Relaxed surfaces of Ta4Al4NdCa7O24 (P1)

Miller indices refer to the conventional cell with roughly a = 7.7 Å, b = 7.7 Å, c = 7.7 Å, alpha = 90.0°, beta = 90.4°, gamma = 90.0°. A slab's termination, or an adsorbate's site, needn't be the most stable one. Unless it was free, the lattice is the bulk crystal's, which may come from another functional.

A (100) slab (16 Al, 28 Ca, 4 Nd, 96 O and 16 Ta atoms, net moment 0.5 μB), relaxed in r2SCAN with the first 64 atoms held:
160
Lattice="7.6489 0 0 -0.0864 15.2698 0 0 0 29.3982" pbc="T T F"
Ta 3.751 0.074 11.911
Al 7.611 0.073 11.934
Al 3.735 3.917 11.923
Ta 7.583 3.913 11.929
Ta 3.708 7.709 11.911
Al 7.568 7.708 11.934
Ta 7.54 11.548 11.929
Al 3.692 11.552 11.923
O 4.094 5.789 12.126
O 4.051 13.424 12.126
O 1.792 7.391 12.22
O 1.749 15.026 12.22
O 0.222 1.915 12.251
O 1.906 4.184 12.268
O 0.179 9.55 12.251
O 1.862 11.819 12.268
Nd 5.84 2.065 13.646
Nd 5.797 9.7 13.646
Ca 2.021 2.038 13.74
Ca 1.978 9.672 13.74
O 4.044 3.656 13.816
O 7.254 7.486 13.831
O 4.001 11.291 13.816
O 7.21 15.121 13.831
O 4.054 0.388 13.874
O 7.289 4.225 13.933
O 4.011 8.023 13.874
O 7.246 11.86 13.933
Ca 1.653 5.79 13.971
Ca 5.553 5.848 13.98
Ca 1.609 13.425 13.971
Ca 5.51 13.482 13.98
O 3.532 5.883 15.418
O 3.489 13.518 15.418
O 1.883 0.401 15.481
O 1.8 3.658 15.473
O 1.84 8.036 15.481
O 1.757 11.293 15.473
O 7.261 2.056 15.552
O 7.218 9.691 15.552
Al 3.759 0.117 15.762
Ta 7.606 0.091 15.79
Al 7.573 3.942 15.783
Ta 3.725 3.957 15.783
Ta 7.563 7.725 15.79
Al 3.716 7.752 15.762
Ta 3.682 11.592 15.783
Al 7.53 11.577 15.783
O 5.676 4.203 16.049
O 0.241 5.806 16.004
O 5.603 7.48 16.047
O 5.632 11.838 16.049
O 0.198 13.441 16.004
O 5.56 15.115 16.047
O 3.97 1.999 16.068
O 3.927 9.634 16.068
Ca 1.917 2.038 17.537
Ca 5.825 2.064 17.55
Ca 1.874 9.673 17.537
Ca 5.782 9.698 17.55
O 0.169 3.629 17.618
O 3.42 7.489 17.64
O 0.126 11.264 17.618
O 3.377 15.124 17.64
O 3.772 5.863 7.809
O 3.729 13.498 7.81
O 1.915 0.147 7.878
O 7.495 2.018 7.929
O 1.809 3.838 7.881
O 1.872 7.782 7.878
O 7.452 9.653 7.929
O 1.766 11.473 7.881
Ta 0.027 0.111 8.2
Al 3.765 0.053 8.214
Al 7.607 3.878 8.236
Ta 3.697 4.003 8.167
Ta -0.016 7.746 8.2
Al 3.722 7.688 8.214
Al 7.563 11.512 8.236
Ta 3.654 11.638 8.167
O 5.669 0.027 8.35
O 3.823 1.967 8.304
O 5.705 3.951 8.324
O -0.027 5.762 8.333
O 5.626 7.662 8.35
O 3.78 9.602 8.304
O 5.662 11.586 8.324
O -0.071 13.397 8.333
Ca 5.736 2.023 9.747
Ca 5.693 9.657 9.747
Ca 1.945 2.004 9.765
Ca 1.902 9.638 9.765
Ca 5.592 5.816 9.918
Ca 5.549 13.451 9.918
O 0.273 0.321 10.049
O 0.238 3.61 10.003
O 3.477 4.206 10.023
O 3.456 7.429 9.997
O 0.23 7.956 10.049
O 0.195 11.245 10.003
O 3.433 11.841 10.023
O 3.413 15.064 9.997
Ca 1.648 5.784 10.1
Ca 1.605 13.419 10.1
O 5.601 3.6 11.615
O 7.312 5.874 11.6
O 5.558 11.235 11.615
O 7.268 13.509 11.6
O 5.721 0.44 11.663
O 3.413 2.034 11.699
O 5.678 8.075 11.663
O 3.37 9.668 11.7
O 0.195 0.431 17.72
O 3.423 4.23 17.709
O 0.148 8.069 17.719
O 3.382 11.864 17.71
Ca 5.438 5.859 17.779
Ca 5.392 13.506 17.779
Ca 1.705 5.868 17.882
Ca 1.668 13.519 17.882
O 7.32 5.89 19.163
O 7.279 13.518 19.164
O 5.641 0.505 19.274
O 5.595 3.625 19.252
O 5.596 8.158 19.288
O 5.555 11.241 19.263
O 3.309 2.079 19.358
O 3.269 9.714 19.359
Ta 3.697 0.148 19.616
Al 7.5 0.125 19.61
Al 3.734 3.95 19.633
Ta 7.524 3.967 19.581
Ta 3.64 7.773 19.611
Al 7.46 7.759 19.607
Al 3.689 11.592 19.626
Ta 7.494 11.605 19.576
O 4.073 5.839 19.758
O 4.032 13.472 19.756
O 1.81 4.277 19.934
O 1.709 7.439 19.881
O 1.771 11.913 19.931
O 1.669 15.078 19.887
O 0.126 2.017 19.995
O 0.098 9.651 19.985
Ca 2.179 2.255 21.43
O 4.06 3.612 21.44
O 7.015 7.416 21.399
Nd 5.766 9.621 21.398
Ca 2.141 9.897 21.424
O 4.014 11.246 21.434
O 6.963 15.029 21.388
O 3.985 0.466 21.514
Nd 5.84 1.98 21.475
O 7.102 4.31 21.452
O 3.932 8.108 21.508
O 7.062 11.918 21.458
Ca 1.094 6.019 21.617
Ca 1.055 13.656 21.622
Ca 5.326 5.765 21.657
Ca 5.284 13.4 21.656

A (100) slab (16 Al, 28 Ca, 4 Nd, 96 O and 16 Ta atoms), relaxed in r2SCAN with the first 68 atoms held:
160
Lattice="7.6489 0 0 -0.0864 15.2698 0 0 0 29.3667" pbc="T T F"
O 4.076 3.597 11.696
O 7.286 7.427 11.712
O 4.033 11.232 11.696
O 7.243 15.062 11.712
O 4.086 0.329 11.754
O 7.321 4.166 11.814
O 4.043 7.964 11.754
O 7.278 11.801 11.814
Ca 1.685 5.731 11.852
Ca 5.585 5.789 11.861
Ca 1.642 13.366 11.852
Ca 5.542 13.423 11.861
O 3.564 5.824 13.299
O 3.521 13.459 13.299
O 1.915 0.342 13.361
O 7.294 1.997 13.433
O 1.832 3.599 13.354
O 1.872 7.977 13.361
O 7.25 9.632 13.433
O 1.789 11.234 13.354
Al 3.792 0.058 13.643
Al 3.748 7.693 13.643
Ta 7.638 0.032 13.671
Ta 3.757 3.898 13.664
Al 7.606 3.883 13.664
Ta 7.595 7.666 13.671
Ta 3.714 11.533 13.664
Al 7.563 11.518 13.664
O 4.003 1.94 13.949
O 5.708 4.144 13.929
O 0.274 5.747 13.884
O 5.635 7.421 13.927
O 3.96 9.575 13.949
O 5.665 11.779 13.929
O 0.23 13.382 13.884
O 5.592 15.055 13.927
Ca 1.949 1.979 15.418
Ca 5.857 2.004 15.43
Ca 1.906 9.614 15.418
Ca 5.814 9.639 15.43
O 0.202 3.57 15.498
O 3.453 7.43 15.52
O 0.158 11.205 15.498
O 3.409 15.065 15.52
O 0.246 0.336 15.6
O 3.442 4.177 15.582
O 0.203 7.971 15.6
O 3.399 11.812 15.582
Ca 5.509 5.77 15.672
Ca 5.466 13.405 15.672
Ca 1.674 5.76 15.792
Ca 1.631 13.395 15.792
O 5.579 3.618 17.136
O 5.536 11.253 17.136
O 5.715 0.429 17.219
O 7.29 5.881 17.182
O 5.672 8.064 17.219
O 7.247 13.516 17.182
O 3.418 2.024 17.275
O 3.374 9.659 17.275
Ta 3.751 0.074 17.45
Ta 3.708 7.709 17.45
Al 7.611 0.073 17.472
Al 3.735 3.917 17.461
Ta 7.583 3.913 17.467
Al 7.568 7.708 17.472
Ta 7.54 11.548 17.467
Al 3.692 11.552 17.461
Ca 2.18 2.11 7.723
Ca 2.137 9.744 7.723
Ca 6.376 1.819 7.788
Ca 6.332 9.454 7.788
O 0.368 3.555 7.93
Ca 5.228 5.47 7.939
O 3.569 7.32 7.876
O 0.325 11.19 7.93
Ca 5.185 13.105 7.939
O 3.526 14.955 7.876
O 0.455 0.406 7.966
O 3.415 4.178 8.002
Ca 1.72 5.885 7.977
O 0.412 8.041 7.966
O 3.372 11.813 8.002
Ca 1.677 13.52 7.977
O 7.364 5.816 9.446
O 7.321 13.451 9.446
O 5.694 3.523 9.524
O 5.651 11.158 9.524
O 5.784 0.407 9.568
O 5.741 8.042 9.568
Ta 3.815 0.008 9.738
Al 0.062 0.051 9.738
O 3.438 1.968 9.654
Ta 3.772 7.643 9.738
Al 0.019 7.686 9.738
O 3.395 9.603 9.654
Ta 0.012 3.918 9.774
Al 3.736 3.864 9.782
Al 3.693 11.499 9.782
Ta -0.031 11.553 9.774
O 4.18 5.732 10.05
O 4.137 13.367 10.05
O 1.856 7.327 10.139
O 1.813 14.962 10.139
O 0.184 1.939 10.211
O 1.902 4.149 10.21
O 0.141 9.574 10.211
O 1.859 11.784 10.21
Nd 5.81 1.952 11.535
Nd 5.767 9.587 11.535
Ca 2.047 1.946 11.604
Ca 2.004 9.581 11.604
O 1.84 4.249 17.735
O 4.093 5.779 17.708
O 1.783 7.401 17.742
O 1.797 11.884 17.735
O 4.049 13.414 17.708
O 1.739 15.036 17.742
O 0.154 1.987 17.819
O 0.111 9.622 17.819
O 3.966 3.615 19.339
O 7.275 7.526 19.325
O 3.923 11.25 19.339
O 7.232 15.161 19.325
O 3.97 0.338 19.409
O 7.236 4.154 19.381
O 3.927 7.973 19.409
O 7.193 11.789 19.381
Ca 1.85 1.867 19.544
Nd 5.849 1.873 19.462
Ca 1.807 9.502 19.544
Nd 5.806 9.508 19.462
Ca 1.67 5.871 19.629
Ca 5.636 5.897 19.635
Ca 1.626 13.505 19.629
Ca 5.593 13.532 19.635
O 1.871 0.078 21.149
O 7.586 2.031 21.067
O 1.773 3.899 21.053
O 3.711 5.839 21.123
O 1.828 7.713 21.149
O 7.543 9.666 21.067
O 1.729 11.533 21.053
O 3.668 13.474 21.123
Al 3.761 0.093 21.203
Ta 3.758 3.836 21.181
Al 7.543 3.906 21.173
Al 3.718 7.728 21.203
Ta 3.715 11.471 21.181
Al 7.5 11.541 21.173
O 5.636 0.108 21.419
O 5.676 3.871 21.431
O 5.592 7.743 21.419
O 5.633 11.506 21.431
O 3.696 1.945 21.493
O 7.579 5.75 21.517
O 3.653 9.58 21.493
O 7.536 13.385 21.517
Ta 7.585 0.02 21.566
Ta 7.542 7.655 21.566

A (001) slab (16 Al, 28 Ca, 4 Nd, 96 O and 16 Ta atoms), relaxed in r2SCAN with the first 64 atoms held:
160
Lattice="7.6584 0 0 -0.118 15.2696 0 0 0 29.4291" pbc="T T F"
Al 3.794 0.059 11.943
Ta 3.759 3.854 11.937
Al 7.614 3.854 11.943
Al 3.734 7.693 11.943
Ta 3.7 11.488 11.937
Al 7.555 11.488 11.943
Ta 7.65 0.071 11.954
Ta 7.591 7.706 11.954
O 1.787 4.182 12.194
O 4.065 5.855 12.214
O 1.863 7.417 12.22
O 1.728 11.817 12.194
O 4.006 13.49 12.214
O 1.804 15.052 12.22
O 0.189 1.993 12.272
O 0.13 9.628 12.272
Ca 2.091 2.003 13.68
Ca 5.809 2.002 13.674
Ca 2.032 9.638 13.68
Ca 5.75 9.637 13.674
O 4.069 0.389 13.816
O 7.294 4.146 13.816
O 4.01 8.023 13.816
O 7.235 11.781 13.816
O 4.093 3.596 13.911
Ca 1.687 5.783 13.932
O 7.276 7.404 13.881
O 4.034 11.231 13.911
Ca 1.628 13.418 13.932
O 7.217 15.039 13.881
Ca 5.547 5.755 14.02
Ca 5.488 13.389 14.02
O 1.862 3.594 15.438
O 3.537 5.761 15.409
O 1.803 11.229 15.438
O 3.478 13.395 15.409
O 1.825 0.341 15.467
O 1.766 7.976 15.467
O 7.249 1.931 15.56
O 7.19 9.565 15.56
Ta 3.755 0.079 15.732
Al 3.737 3.871 15.738
Ta 7.598 3.861 15.744
Ta 3.696 7.714 15.732
Al 3.678 11.506 15.738
Ta 7.539 11.495 15.744
Al 7.606 0.065 15.756
Al 7.547 7.7 15.756
O 0.208 5.822 15.979
O 5.66 7.417 16.045
O 0.149 13.456 15.979
O 5.601 15.052 16.045
O 3.953 2.003 16.108
O 5.627 4.148 16.053
O 3.894 9.637 16.108
O 5.568 11.783 16.053
Ca 1.954 2.014 17.514
Ca 1.895 9.649 17.514
O 0.222 0.351 17.643
Ca 5.802 1.966 17.575
O 3.401 4.177 17.579
O 0.163 7.985 17.643
Ca 5.743 9.601 17.575
O 3.342 11.812 17.579
O 1.871 3.78 7.793
O 3.798 5.689 7.75
O 1.812 11.415 7.793
O 3.739 13.324 7.75
O 1.818 0.041 7.868
O 7.497 1.878 7.934
O 1.759 7.676 7.868
O 7.437 9.513 7.934
Ta 3.641 7.55 8.124
Ta 3.582 15.185 8.124
O 3.803 1.943 8.245
Ta 0.006 3.776 8.186
Al 3.711 3.859 8.165
O 3.744 9.577 8.245
Ta -0.053 11.411 8.186
Al 3.652 11.493 8.165
Al 7.632 0.03 8.275
O 5.637 3.876 8.341
Al 7.573 7.665 8.275
O 5.578 11.51 8.341
O 7.586 5.774 8.393
O 5.676 7.592 8.385
O 7.527 13.409 8.393
O 5.617 15.227 8.385
Ca 1.982 1.943 9.785
Ca 5.673 1.904 9.799
Ca 5.614 9.539 9.799
Ca 1.923 9.578 9.785
O 3.435 4.142 9.93
O 3.376 11.777 9.93
O 0.316 0.307 10.028
O 0.276 3.588 10.027
Nd 5.513 5.68 10.036
O 3.481 7.308 9.993
O 0.257 7.941 10.028
O 0.217 11.223 10.027
Nd 5.454 13.315 10.036
O 3.422 14.943 9.993
Ca 1.666 5.732 10.127
Ca 1.607 13.367 10.127
O 5.691 0.278 11.58
O 3.496 1.87 11.583
O 5.769 3.555 11.592
O 7.374 5.728 11.56
O 5.632 7.913 11.58
O 3.437 9.505 11.583
O 5.71 11.19 11.592
O 7.315 13.363 11.56
O 0.161 3.608 17.69
O 3.442 7.372 17.686
O 0.102 11.243 17.69
O 3.383 15.007 17.686
Nd 5.474 5.77 17.799
Nd 5.415 13.404 17.799
Ca 1.671 5.786 17.884
Ca 1.612 13.42 17.884
O 5.647 0.308 19.18
O 5.61 3.595 19.22
O 7.34 5.768 19.22
O 5.588 7.943 19.18
O 5.551 11.229 19.22
O 7.281 13.403 19.22
O 3.353 1.92 19.316
O 3.294 9.555 19.316
Al 3.787 0.059 19.62
Ta 7.59 0.128 19.632
Ta 3.637 3.839 19.649
Al 3.728 7.694 19.62
Ta 7.531 7.763 19.632
Ta 3.578 11.473 19.649
Al 7.478 3.889 19.658
Al 7.419 11.524 19.658
O 1.726 4.211 19.848
O 4.066 5.799 19.756
O 1.667 11.846 19.848
O 4.006 13.434 19.756
O 1.808 7.399 19.934
O 1.749 15.034 19.934
O 0.11 2.031 19.964
O 0.051 9.666 19.964
O 4.138 0.387 21.394
Ca 5.795 2.093 21.403
O 7.054 4.232 21.434
O 4.079 8.022 21.394
Ca 5.736 9.728 21.403
O 6.995 11.866 21.434
Ca 2.312 1.634 21.498
O 3.912 3.5 21.493
O 7.136 7.387 21.482
Ca 2.253 9.269 21.498
O 3.853 11.135 21.493
O 7.077 15.022 21.482
Ca 1.112 5.655 21.612
Ca 1.053 13.29 21.612
Ca 5.342 5.945 21.674
Ca 5.283 13.58 21.674

A (010) slab (8 Al, 14 Ca, 2 Nd, 48 O and 8 Ta atoms, net moment 2 μB), relaxed in r2SCAN with the first 28 atoms held:
80
Lattice="7.6489 0 0 -0.0323 7.6583 0 0 0 29.2845" pbc="T T F"
O 5.791 3.516 13.212
O 0.321 1.897 13.293
O 4.13 5.71 13.271
O 1.959 7.316 13.27
Ta 3.827 3.744 13.569
Al 0.038 3.767 13.57
Ta 0.032 7.624 13.583
Al 3.835 7.596 13.556
O 5.754 0.22 13.83
O 3.571 1.813 13.833
O 7.372 5.663 13.806
O 1.911 4.05 13.89
O 7.409 3.463 15.395
Ca 5.671 5.799 15.446
O 3.65 7.237 15.422
O 0.392 0.164 15.503
Ca 5.628 1.951 15.494
Ca 1.793 2.072 15.505
O 4.213 3.944 15.491
Ca 1.771 5.79 15.504
O 5.827 0.197 17.107
O 3.561 1.85 17.086
O 2.024 4.075 17.097
O 7.408 5.74 17.069
Ta 0.053 3.733 17.365
Al 3.854 3.727 17.361
Al 0.043 7.587 17.365
Ta 3.844 7.587 17.351
O 7.499 3.406 7.84
Ca 5.475 5.578 7.829
O 3.653 7.282 7.8
O 0.398 0.248 7.91
Ca 1.794 1.979 7.872
Ca 5.719 2.008 7.883
O 4.232 3.754 7.869
Ca 1.641 6.052 7.854
O 1.976 4.149 9.442
O 5.802 0.324 9.532
O 7.298 5.736 9.454
O 3.469 1.87 9.56
Al 0.036 0.003 9.681
Al 3.835 3.742 9.66
Ta 0.077 3.78 9.701
Ta 3.828 7.617 9.679
O 4.169 5.64 9.96
O 1.898 7.275 10.026
O 0.366 1.866 10.093
O 5.754 3.501 10.081
Ca 5.93 1.733 11.622
O 3.513 3.593 11.617
Nd 5.864 5.543 11.628
Ca 2.108 5.59 11.621
O 7.351 7.404 11.612
O 4.111 0.19 11.701
Ca 2.093 1.663 11.658
O 0.257 4.159 11.711
O 0.401 1.831 17.58
O 1.928 7.271 17.631
O 5.767 3.434 17.677
O 4.198 5.617 17.661
O 3.558 3.466 19.242
O 7.465 7.43 19.202
O 4.118 0.186 19.295
O 0.268 4.059 19.286
Ca 1.899 1.626 19.428
Ca 5.952 1.711 19.487
Ca 1.916 5.75 19.507
Nd 5.87 5.718 19.458
O 5.833 3.755 20.949
O 3.903 5.688 20.946
O 0.102 1.882 21.03
Ta 3.797 3.65 21.074
Al 0.097 3.758 21.086
O 2.014 7.569 21.067
Al 3.895 7.602 21.092
O 5.753 7.551 21.317
O 3.911 1.786 21.409
O 1.929 3.78 21.407
O 0.042 5.637 21.356
Ta 0.056 7.57 21.503

A (011) slab (16 Al, 28 Ca, 4 Nd, 96 O and 16 Ta atoms), relaxed in r2SCAN with the first 64 atoms held:
160
Lattice="7.6584 0 0 -0.0535 21.5535 0 0 0 26.7862" pbc="T T F"
O 5.708 2.653 11.58
O 5.681 13.43 11.58
Ca 2.032 0.12 11.906
Ca 5.75 0.124 11.901
Ca 2.006 10.897 11.906
Ca 5.723 10.901 11.901
Ta 3.7 2.661 11.992
Al 7.555 2.657 11.996
O 5.633 7.654 11.995
Ta 3.669 8.085 11.986
Al 7.52 8.059 11.993
O 1.739 8.458 11.985
Ta 3.673 13.438 11.992
Al 7.528 13.434 11.996
O 5.606 18.431 11.995
Al 7.494 18.835 11.993
Ta 3.642 18.862 11.986
O 1.712 19.235 11.985
Ca 1.656 5.226 12.098
Nd 5.41 5.205 12.075
Ca 1.629 16.003 12.098
Nd 5.384 15.982 12.075
O 1.728 2.711 12.406
O 1.701 13.487 12.406
O 7.311 4.213 13.104
O 3.433 6.447 13.125
O 7.284 14.99 13.104
O 3.406 17.224 13.125
O 4.034 1.079 13.199
O 7.163 9.512 13.179
O 4.007 11.855 13.199
O 7.136 20.289 13.179
O 7.235 1.534 13.522
O 0.137 6.921 13.525
O 7.208 12.311 13.522
O 0.11 17.698 13.525
O 4.006 3.874 13.607
O 3.867 9.174 13.616
O 3.979 14.651 13.607
O 3.84 19.95 13.616
O 1.776 10.771 14.274
O 1.749 21.547 14.274
Ca 5.716 8.107 14.624
Ca 1.869 8.184 14.615
Ca 5.689 18.884 14.624
Ca 1.842 18.96 14.615
O 1.804 4.971 14.72
Al 3.675 5.362 14.721
Ta 7.532 5.363 14.737
O 5.572 5.746 14.671
Ta 7.512 10.741 14.678
Al 3.651 10.753 14.681
O 1.777 15.747 14.72
Al 3.649 16.139 14.721
Ta 7.505 16.14 14.737
O 5.546 16.522 14.671
Al 3.625 21.529 14.681
Ta 7.485 21.518 14.678
Ca 5.488 2.522 14.808
Ca 1.628 2.605 14.766
Ca 5.461 13.299 14.808
Ca 1.601 13.381 14.766
O 5.541 10.724 15.1
O 5.515 21.501 15.1
O 7.348 4.166 7.811
O 7.321 14.943 7.811
O 0.21 1.398 8.101
Ca 1.716 3.14 8.124
O 0.184 12.175 8.101
Ca 1.689 13.917 8.124
O 3.831 3.744 8.334
O 3.804 14.521 8.334
O 7.386 7.102 8.357
O 7.36 17.878 8.357
Ca 5.791 2.812 8.786
Ca 5.764 13.588 8.786
O 1.888 5.454 9.018
O 1.861 16.231 9.018
Ta 7.561 5.393 9.183
Ta 7.534 16.17 9.183
Ta -0.001 0.152 9.42
O 5.65 0.341 9.353
Al 3.658 5.142 9.399
O 1.856 10.306 9.414
Ta -0.027 10.928 9.42
O 5.623 11.118 9.353
Al 3.631 15.918 9.399
O 1.829 21.083 9.414
Ca 1.532 7.921 9.484
Ca 5.639 7.864 9.493
Al 3.75 10.771 9.46
Ca 5.612 18.641 9.493
Ca 1.505 18.698 9.484
Al 3.723 21.548 9.46
O 5.516 5.443 9.639
O 5.489 16.22 9.639
O 3.545 6.998 10.311
O 3.518 17.774 10.311
O 7.255 9.181 10.415
O 7.229 19.958 10.415
O 3.412 1.463 10.512
O 0.109 3.85 10.522
O 3.386 12.24 10.512
O 0.083 14.627 10.522
O 4.015 9.663 10.879
O 3.988 20.439 10.879
O 0.146 1.092 11.01
O 3.493 4.325 11.026
O 0.146 6.564 10.951
O 0.119 11.869 11.01
O 3.467 15.101 11.026
O 0.119 17.34 10.951
O 3.455 1.555 15.713
O 0.05 9.071 15.694
O 3.428 12.332 15.713
O 0.023 19.848 15.694
O 7.217 3.752 15.833
O 3.372 6.843 15.773
O 7.19 14.528 15.833
O 3.345 17.62 15.773
O 3.399 9.656 16.248
O 3.372 20.432 16.248
O 0.186 1.12 16.3
O 3.945 4.252 16.313
O 0.159 11.897 16.3
O 3.918 15.029 16.313
O 7.631 6.388 16.447
O 7.604 17.165 16.447
O 5.632 7.959 17.063
O 5.605 18.736 17.063
Al 7.481 2.641 17.233
Ca 1.976 5.451 17.243
Ca 5.577 5.518 17.233
Al 7.519 8.183 17.237
Al 7.455 13.418 17.233
Ca 1.949 16.228 17.243
Ca 5.55 16.295 17.233
Al 7.493 18.959 17.237
O 5.596 2.302 17.349
Ta 3.581 2.51 17.293
O 1.709 3.101 17.329
O 5.569 13.079 17.349
Ta 3.554 13.287 17.293
O 1.682 13.878 17.329
Ta 3.615 7.928 17.533
Ta 3.588 18.705 17.533
O 1.646 7.919 17.66
Nd 5.412 10.536 17.663
O 1.619 18.696 17.66
Nd 5.385 21.312 17.663
Ca 1.802 10.329 18.112
Ca 1.776 21.106 18.112
O 7.33 9.59 18.338
O 7.304 20.366 18.338
O 3.8 6.263 18.388
O 3.773 17.04 18.388
O 3.426 1.194 18.557
O 3.399 11.97 18.557
O 3.854 9.254 18.827
O 3.827 20.031 18.827
